Relaxed structures from a DFT study of these cases:
- cleavage on the (100) plane of NiAl (Pm-3m)
- the (100) surface of NiAl (Pm-3m)

They can include metastable forms, forms that only their symmetry keeps from distorting, and reference structures, such as a clean host or a free molecule. Many lattices were held, and may come from another functional. Learned potentials proposed many of the starting structures, and made any amorphous part.

The crystal (NiAl), relaxed in r2SCAN with the lattice free:
{"group": "Pm-3m", "cell": {"a": 2.86}, "sites": [["Al", "1b", 0.5, 0.5, 0.5], ["Ni", "1a", 0, 0, 0]]}

A slab (6 Al and 6 Ni atoms), relaxed in r2SCAN with the first 4 atoms held:
12
Lattice="2.8604 0 0 0 2.8604 0 0 0 28.2" pbc="T T F"
Al 1.43 1.43 11.971
Ni 0 0 13.401
Al 1.43 1.43 14.831
Ni 0 0 16.262
Al 1.422 1.417 6.301
Ni 2.852 2.847 7.615
Al 1.425 1.421 9.107
Ni 2.858 2.855 10.549
Al 1.433 1.438 17.701
Ni 0.005 0.015 19.099
Al 1.439 1.449 20.613
Ni 0.011 0.021 21.9

The crystal (NiAl), relaxed in PBEsol with the lattice free:
{"group": "Pm-3m", "cell": {"a": 2.864}, "sites": [["Al", "1b", 0.5, 0.5, 0.5], ["Ni", "1a", 0, 0, 0]]}

The crystal (NiAl), relaxed in RPBE with the lattice free:
{"group": "Pm-3m", "cell": {"a": 2.916}, "sites": [["Al", "1b", 0.5, 0.5, 0.5], ["Ni", "1a", 0, 0, 0]]}

A slab (12 Al and 12 Ni atoms), relaxed in r2SCAN with the first 8 atoms held:
24
Lattice="2.8604 0 0 0 5.7209 0 0 0 28.2" pbc="T T F"
Al 1.43 1.43 11.971
Al 1.43 4.291 11.971
Ni 0 0 13.401
Ni 0 2.86 13.401
Al 1.43 1.43 14.831
Al 1.43 4.291 14.831
Ni 0 0 16.262
Ni 0 2.86 16.262
Al 1.43 1.43 6.295
Al 1.43 4.291 6.295
Ni 0 0 7.614
Ni 0 2.86 7.614
Al 1.43 1.43 9.11
Al 1.43 4.291 9.11
Ni 0 0 10.548
Ni 0 2.86 10.548
Al 1.43 1.43 17.699
Al 1.43 4.291 17.699
Ni 0 0 19.094
Ni 0 2.86 19.094
Al 1.43 1.43 20.608
Al 1.43 4.291 20.608
Ni 0 0 21.879
Ni 0 2.86 21.879

A slab (12 Al and 12 Ni atoms), relaxed in r2SCAN with the first 6 atoms held:
24
Lattice="2.8604 0 0 0 5.7209 0 0 0 29.7" pbc="T T F"
Ni 0 0 13.401
Ni 0 2.861 13.401
Al 1.43 1.43 14.831
Al 1.43 4.291 14.831
Ni 0 0 16.261
Ni 0 2.861 16.261
Al 1.43 4.291 6.369
Ni 0 2.865 7.686
Ni 0 5.716 7.686
Al 1.43 1.43 9.062
Al 1.43 4.291 9.113
Ni 0 0.009 10.541
Ni 0 2.851 10.541
Al 1.43 1.43 11.968
Al 1.43 4.291 11.965
Al 1.43 1.43 17.698
Al 1.43 4.291 17.695
Ni 0 2.87 19.122
Ni 0 5.712 19.122
Al 1.43 1.43 20.55
Al 1.43 4.291 20.601
Ni 0 0.005 21.977
Ni 0 2.856 21.977
Al 1.43 1.43 23.293

A slab (24 Al and 24 Ni atoms), relaxed in r2SCAN with the first 16 atoms held:
48
Lattice="5.7209 0 0 0 5.7209 0 0 0 28.2" pbc="T T F"
Al 1.43 1.43 11.971
Al 4.291 1.43 11.971
Al 1.43 4.291 11.971
Al 4.291 4.291 11.971
Ni 0 0 13.401
Ni 2.86 0 13.401
Ni 0 2.86 13.401
Ni 2.86 2.86 13.401
Al 1.43 1.43 14.831
Al 4.291 1.43 14.831
Al 1.43 4.291 14.831
Al 4.291 4.291 14.831
Ni 0 0 16.262
Ni 2.86 0 16.262
Ni 0 2.86 16.262
Ni 2.86 2.86 16.262
Al 1.43 1.43 6.282
Al 4.291 1.43 6.282
Al 1.43 4.291 6.282
Al 4.291 4.291 6.282
Ni 0 0 7.609
Ni 2.86 0 7.609
Ni 0 2.86 7.609
Ni 2.86 2.86 7.609
Al 1.43 1.43 9.104
Al 4.291 1.43 9.104
Al 1.43 4.291 9.104
Al 4.291 4.291 9.104
Ni 0 0 10.542
Ni 2.86 0 10.542
Ni 0 2.86 10.542
Ni 2.86 2.86 10.542
Al 1.43 1.43 17.688
Al 4.291 1.43 17.688
Al 1.43 4.291 17.688
Al 4.291 4.291 17.688
Ni 0 0 19.087
Ni 2.86 0 19.087
Ni 0 2.86 19.087
Ni 2.86 2.86 19.087
Al 1.43 1.43 20.591
Al 4.291 1.43 20.591
Al 1.43 4.291 20.591
Al 4.291 4.291 20.591
Ni 0 0 21.871
Ni 2.86 0 21.871
Ni 0 2.86 21.871
Ni 2.86 2.86 21.871

A slab (24 Al and 24 Ni atoms), relaxed in r2SCAN with the first 12 atoms held:
48
Lattice="5.7209 0 0 0 5.7209 0 0 0 29.7" pbc="T T F"
Ni 0 0 13.401
Ni 2.86 0 13.401
Ni 0 2.861 13.401
Ni 2.86 2.861 13.401
Al 1.43 1.431 14.831
Al 4.29 1.431 14.831
Al 1.43 4.291 14.831
Al 4.29 4.291 14.831
Ni 0 0 16.262
Ni 2.86 0 16.262
Ni 0 2.861 16.262
Ni 2.86 2.861 16.262
Al 4.29 4.291 6.284
Al 4.29 1.431 6.36
Al 1.43 4.291 6.36
Ni -0.001 0 7.652
Ni 2.86 0 7.652
Ni -0.001 2.861 7.652
Ni 2.86 2.861 7.652
Al 1.43 1.431 9.054
Al 4.29 1.431 9.122
Al 1.43 4.291 9.122
Al 4.29 4.291 9.088
Ni 0.004 0.004 10.535
Ni 2.856 0.004 10.535
Ni 0.004 2.857 10.535
Ni 2.856 2.857 10.535
Al 1.43 1.431 11.961
Al 4.29 1.431 11.965
Al 1.43 4.291 11.965
Al 4.29 4.291 11.958
Al 1.43 1.431 17.682
Al 4.29 1.431 17.694
Al 1.43 4.291 17.694
Al 4.29 4.291 17.684
Ni 2.868 2.869 19.105
Ni 5.712 2.869 19.105
Ni 2.868 5.713 19.105
Ni 5.712 5.713 19.105
Al 1.43 1.431 20.492
Al 4.29 1.431 20.6
Al 1.43 4.291 20.6
Al 4.29 4.291 20.597
Ni 0.025 0.026 21.895
Ni 2.835 0.026 21.895
Ni 0.025 2.835 21.895
Ni 2.835 2.835 21.895
Al 1.43 1.431 23.187
